Relaxed structures: amorphous Fe52B31Co17

A learned potential made each cell by melting and quenching, and DFT then relaxed it at 0 K.

A cell of the glass, with its volume free (31 B, 17 Co and 52 Fe atoms), relaxed in r2SCAN:
100
Lattice="9.8599 0 0 0 9.8599 0 0 0 9.8599" pbc="T T T"
B 4.751 3.953 0.125
Co 1.473 1.122 0.228
Fe 3.085 2.769 0.27
B 7.869 5.643 0.417
Fe 4.302 7.625 0.617
Co 8.32 7.589 0.711
B 6.149 3.124 0.852
B 0.569 7.949 0.886
Fe 4.035 0.219 1.249
Fe 3.278 5.096 1.276
Fe 9.204 1.616 1.412
Fe 0.942 3.448 1.443
Fe 8.005 3.791 1.382
Fe 5.868 5.403 1.356
Fe 0.033 5.85 1.398
B 8.036 9.647 1.449
Fe 6.644 1.313 1.812
Fe 2.152 7.17 1.891
B 2.26 1.761 2.046
Fe 4.561 2.471 2.207
Fe 6.356 8.31 2.151
Fe 1.696 9.556 2.161
B 4.484 6.553 2.343
Co 9.505 8.505 2.631
Fe 7.838 6.144 2.719
B 1.463 5.14 2.75
B 4.541 4.705 2.941
B 5.276 0.227 2.969
B 8.023 2.408 3.016
Co 2.645 3.496 3.101
Co 6.424 3.757 3.209
Fe 4.091 8.383 3.227
Fe 9.376 4.093 3.336
Co 0.689 1.84 3.473
Fe 8.138 0.386 3.61
Co 3.127 5.968 3.738
Fe 3.323 0.945 3.782
B 7.904 7.986 3.759
Fe 0.284 6.552 3.882
Co 5.655 6.133 4.014
B 0.526 9.847 4.044
Fe 5.894 1.495 4.389
B 7.5 4.971 4.394
Fe 1.961 8.291 4.372
Fe 6.309 8.871 4.721
Fe 4.372 3.618 4.782
Fe 7.854 2.8 5.019
Fe 1.585 4.737 5.003
B 0.129 3.13 5.098
B 3.932 7.331 5.052
Co 2.035 2.492 5.281
Fe 9.171 8.76 5.281
Fe 7.658 6.814 5.468
B 2.384 6.572 5.561
B 7.585 0.593 5.656
Fe 9.098 4.942 5.699
Fe 1.882 0.269 5.802
Co 9.6 1.325 5.839
B 5.492 7.148 5.868
Fe 4.269 9.248 5.884
B 5.752 2.647 6.102
Co 4.208 5.616 6.144
Co 3.999 1.642 6.195
Fe 6.479 4.589 6.151
Fe 0.468 6.891 6.331
B 2.927 3.762 6.502
B 7.87 1.779 7.02
Co 6.068 0.78 7.096
Fe 0.883 3.503 7.121
B 8.722 7.873 7.109
Fe 2.848 7.79 7.2
Fe 6.555 8.21 7.225
Co 8.376 3.612 7.394
Co 2.217 5.531 7.361
B 5.856 6.16 7.393
Fe 0.741 9.133 7.56
Fe 8.305 9.812 7.595
B 6.522 2.77 7.654
Fe 4.556 3.7 7.695
B 0.142 5.262 7.683
B 2.873 9.837 7.654
Fe 2.459 2.002 7.851
Fe 8.097 6.07 7.938
Fe 9.718 1.675 8.337
Fe 4.695 9.176 8.544
B 8.12 8.137 8.716
Fe 4.313 5.752 8.859
Fe 0.502 6.986 8.898
Fe 6.59 4.403 9.013
B 3.282 0.714 9.221
B 1.143 2.921 9.244
Fe 5.153 1.852 9.301
Fe 7.589 1.921 9.341
B 2.629 6.784 9.348
Fe 6.32 7.001 9.343
Fe 9.299 4.222 9.385
Fe 1.737 4.857 9.382
Co 2.238 8.734 9.564
Co 6.766 9.469 9.642
Fe 9.507 9.5 9.813

A cell of the glass, with its volume free (31 B, 17 Co and 52 Fe atoms), relaxed in r2SCAN:
100
Lattice="9.8606 0 0 0 9.8606 0 0 0 9.8606" pbc="T T T"
Co 8.287 0.31 0.13
B 6.11 3.465 0.13
Fe 1.602 5.415 0.062
B 0.199 9.149 0.066
Co 5.795 5.402 0.198
Fe 8.356 6.123 0.233
Fe 0.477 1.491 0.294
Fe 4.926 1.709 0.488
Co 3.9 9.253 0.502
Fe 9.518 3.799 0.579
Co 3.741 3.976 0.709
B 1.833 9.617 0.821
Fe 3.646 6.827 0.912
Fe 7.531 2.304 1.035
Fe 6.175 7.644 0.972
B 7.487 4.404 1.059
Fe 1.19 7.618 1.156
Co 2.595 1.558 1.331
Fe 8.552 8.102 1.632
Fe 6.541 0.025 1.69
Fe 1.589 3.76 1.966
B 4.774 5.419 2.052
Fe 5.859 3.749 2.23
Fe 0.512 0.101 2.317
B 4.04 2.534 2.32
B 4.721 8.453 2.265
B 8.697 1.328 2.434
B 5.75 1.814 2.377
B 0.404 2.222 2.406
Fe 9.708 5.786 2.369
Fe 7.064 5.876 2.613
Fe 2.606 8.834 2.706
Fe 2.273 6.058 2.779
Co 4.412 0.501 2.862
Fe 8.551 3.597 2.898
Co 3.594 4.221 3.401
Co 4.507 6.786 3.442
B 8.196 7.345 3.618
Fe 2.254 1.818 3.702
Fe 0.367 7.821 3.686
Fe 6.403 8.38 3.725
Fe 8.482 9.532 3.702
B 5.413 5.009 3.843
Fe 7.088 1.623 3.852
B 4.346 8.666 4.094
Fe 0.998 4.027 4.209
Fe 9.609 1.8 4.325
Fe 4.735 2.343 4.346
B 1.024 6.052 4.491
Co 6.835 3.822 4.733
Fe 8.85 5.71 4.7
B 5.366 0.107 4.785
Fe 2.473 7.615 4.787
B 8.898 3.625 4.993
B 2.87 3.382 5.077
Fe 6.592 6.34 5.115
Fe 3.313 0.15 5.223
Co 0.874 9.665 5.213
B 7.011 9.768 5.326
B 8.751 0.497 5.64
Fe 8.44 8.174 5.655
Co 4.663 4.323 5.787
Fe 2.445 5.299 5.861
Fe 4.411 7.265 6.029
Fe 1.275 2.3 6.151
Fe 5.851 1.506 6.32
B 7.845 4.593 6.306
Fe 0.664 7.177 6.285
Fe 0.075 4.566 6.54
Fe 3.56 2.132 6.593
Fe 8.439 2.415 6.64
B 2.25 8.657 6.591
B 6.52 3.492 6.829
B 2.145 0.517 6.935
Fe 6.421 8.126 7.033
B 4.088 5.538 7.339
Fe 7.696 0.228 7.359
Fe 6.126 5.541 7.373
Fe 8.386 6.37 7.361
Fe 4.071 9.413 7.549
Fe 0.155 0.44 7.733
B 1.137 5.691 7.765
Fe 2.662 6.986 7.83
Co 2.627 4.191 8.029
B 4.77 1.369 8.25
Co 0.464 3.075 8.299
Fe 4.931 3.53 8.264
Fe 6.698 1.965 8.599
Fe 7.806 4.076 8.584
Fe 2.744 1.644 8.75
B 9.65 5.163 8.701
Co 4.825 7.3 8.673
Fe 2.011 9.1 8.726
B 6.788 6.85 8.849
Co 0.344 7.293 8.839
Co 8.189 8.289 8.82
B 8.701 2.033 8.899
B 3.859 5.482 9.106
Co 5.932 9.572 9.075
B 1.865 3.2 9.851

A cell of the glass, with its volume free (31 B, 17 Co and 52 Fe atoms), relaxed in r2SCAN:
100
Lattice="9.8968 0 0 0 9.8968 0 0 0 9.8968" pbc="T T T"
Co 2.611 8.326 0.313
Fe 0.745 5.587 0.448
B 9.403 1.773 0.598
Fe 6.82 3.962 0.673
Fe 6.812 6.28 0.651
Fe 7.226 1.414 0.837
B 8.716 5.02 0.851
Fe 4.5 6.848 0.94
Fe 5.405 9.339 0.86
Co 4.909 2.697 1.046
Fe 0.958 3.223 1.035
Co 3.382 0.682 1.149
B 8.641 3.234 1.398
B 5.07 4.867 1.441
B 2.542 6.56 1.378
B 1.237 9.216 1.416
Co 9.189 9.783 1.388
Co 3.064 4.639 1.465
B 1.1 7.466 1.525
Fe 8.875 7.127 1.72
B 2.907 2.515 1.782
B 7.286 9.416 1.87
B 7.849 5.26 2.299
Fe 1.358 1.033 2.561
Fe 2.864 8.573 2.599
B 4.497 9.702 2.733
Fe 9.058 1.889 2.83
Fe 5.982 8.099 2.879
Fe 7.037 3.203 2.978
Fe 9.537 4.459 2.992
Fe 6.127 5.691 2.983
Fe 4.492 3.565 3.139
Fe 6.206 0.841 3.168
Fe 1.357 6.152 3.218
Fe 3.915 6.492 3.24
Fe 0.51 8.522 3.246
Fe 1.771 3.413 3.287
Fe 3.487 1.343 3.726
Fe 8.14 9.111 3.769
B 2.982 4.82 3.916
Fe 8.489 6.529 4.044
B 9.837 0.421 4.125
B 2.237 7.914 4.418
B 8.97 3.299 4.557
Co 4.245 8.697 4.601
Co 7.871 1.688 4.898
Fe 0.695 2.145 4.933
Co 5.501 2.339 4.896
Co 4.864 4.973 4.959
Co 1.777 9.831 5.026
Fe 6.207 7.101 5.119
Fe 7.281 4.307 5.159
Fe 2.617 6.182 5.337
Fe 0.345 7.669 5.466
Fe 0.359 4.802 5.552
B 8.131 8.065 5.584
B 2.603 1.687 5.656
Fe 2.82 3.702 5.68
Fe 6.59 9.476 5.781
Co 9.203 0.097 6.001
Fe 4.176 0.511 6.251
Co 8.294 6.194 6.445
B 7.014 2.78 6.531
B 6.222 5.554 6.461
Fe 2.836 8.202 6.512
B 4.987 8.267 6.561
B 5.95 1.427 6.744
Fe 9.06 2.781 6.936
B 7.632 1.071 6.987
Fe 5.06 3.473 6.974
B 2.186 5.235 7.004
Fe 4.258 5.902 7.071
Fe 1.288 1.568 7.299
B 3.259 2.286 7.258
Co 0.891 9.235 7.499
B 9.264 4.863 7.633
Fe 0.704 6.582 7.561
Co 8.549 8.336 7.601
Co 6.434 7.197 7.694
B 3.211 4.085 7.825
Fe 7.157 4.56 7.92
B 4.696 1.591 8.023
Co 1.119 4.016 8.146
Fe 6.069 9.704 8.247
B 2.129 7.995 8.409
Fe 3.224 0.141 8.529
Fe 4.231 7.851 8.463
Fe 8.898 0.722 8.636
Fe 6.604 2.298 8.622
B 0.48 2.34 9.028
Fe 2.686 5.972 8.987
Co 8.603 6.286 8.995
Fe 4.872 4.744 9.221
Fe 8.839 3.582 9.284
Fe 2.948 2.66 9.409
B 5.868 7.782 9.529
Fe 0.227 8.156 9.543
B 4.905 1.129 9.656
Fe 1.235 0.653 9.799
Fe 7.673 8.586 9.87

A cell of the glass, with its volume free (31 B, 17 Co and 52 Fe atoms), relaxed in r2SCAN:
100
Lattice="9.8472 0 0 0 9.8472 0 0 0 9.8472" pbc="T T T"
Co 5.014 9.364 0.144
B 8.778 4.229 0.229
Fe 6.185 6.409 0.213
B 2.059 7.171 0.239
Fe 5.188 4.133 0.252
Fe 8.589 6.324 0.339
B 3.222 0.373 0.441
Fe 7.485 2.541 0.36
Fe 1.009 4.972 0.619
Fe 4.379 1.981 0.652
Fe 0.345 8.403 0.772
B 6.356 0.824 0.911
B 1.758 2.929 0.966
B 7.167 4.651 0.952
Fe 7.424 8.625 1.016
Co 9.673 2.503 1.321
Fe 3.374 5.963 1.282
Co 3.009 8.595 1.453
B 0.073 0.494 1.582
B 1.584 7.128 1.976
Fe 3.313 3.724 2.076
Fe 5.188 7.693 2.068
Co 8.927 4.674 2.246
Fe 7.807 0.889 2.345
Fe 2.364 1.291 2.317
Co 6.088 2.769 2.252
Fe 5.449 5.033 2.374
Co 7.268 6.296 2.445
Co 4.915 0.33 2.474
B 1.167 3.481 2.544
B 9.042 9.138 2.508
Fe 9.514 7.144 2.887
B 4.249 2.198 3.018
B 8.218 2.757 2.989
Co 1.19 9.046 2.998
Fe 1.623 5.427 3.234
B 3.699 5.319 3.412
Fe 0.203 1.635 3.483
Fe 3.136 7.35 3.48
Fe 7.179 8.374 3.455
B 3.115 9.455 3.539
Fe 6.007 1.564 4.33
Co 2.306 3.182 4.322
Fe 7.052 3.877 4.306
Fe 9.604 3.936 4.274
Fe 5.399 6.44 4.358
Fe 4.694 3.72 4.465
B 0.155 5.992 4.529
Fe 4.932 8.86 4.514
Co 9.032 9.351 4.586
Fe 3.723 1.232 4.743
Fe 7.905 5.926 4.737
Fe 1.451 0.409 5.01
B 7.071 0.009 5.054
Fe 8.317 1.84 5.063
B 9.131 7.421 5.159
Fe 1.368 7.696 5.152
B 1.35 4.84 5.36
Co 3.263 5.476 5.425
B 3.492 7.522 5.408
Fe 7.07 7.966 5.859
Fe 0.801 2.858 6.135
Fe 6.086 5.203 6.276
B 2.487 1.532 6.43
Fe 5.437 0.245 6.493
Co 0.007 5.94 6.485
Fe 3.09 9.296 6.486
Co 5.985 2.76 6.607
Fe 8.427 3.993 6.61
Co 3.513 3.215 6.68
Co 4.906 7.498 6.75
Co 7.722 0.471 6.966
B 9.053 1.959 7.029
Fe 9.137 8.449 6.989
Fe 2.549 6.894 7.208
B 1.289 8.544 7.195
Fe 0.838 0.735 7.412
Fe 1.53 4.643 7.648
Fe 7.954 6.503 7.757
B 1.904 2.476 7.883
B 7.726 2.334 8.05
Fe 4.269 5.117 7.956
B 5.924 6.357 8.046
B 4.503 9.068 8.053
Fe 3.554 1.171 8.291
B 4.705 2.982 8.399
Fe 6.651 8.472 8.372
B 9.364 5.053 8.521
Fe 7.015 4.376 8.567
Fe 0.615 6.905 8.637
Fe 6.037 1.34 8.665
Fe 9.782 2.968 8.696
B 0.368 9.065 8.687
Fe 2.442 8.873 8.899
B 2.567 5.741 9.101
B 8.705 8.168 9.078
Fe 4.191 7.237 9.183
Co 2.854 3.567 9.301
Fe 8.69 0.579 9.363
Fe 1.413 1.155 9.746
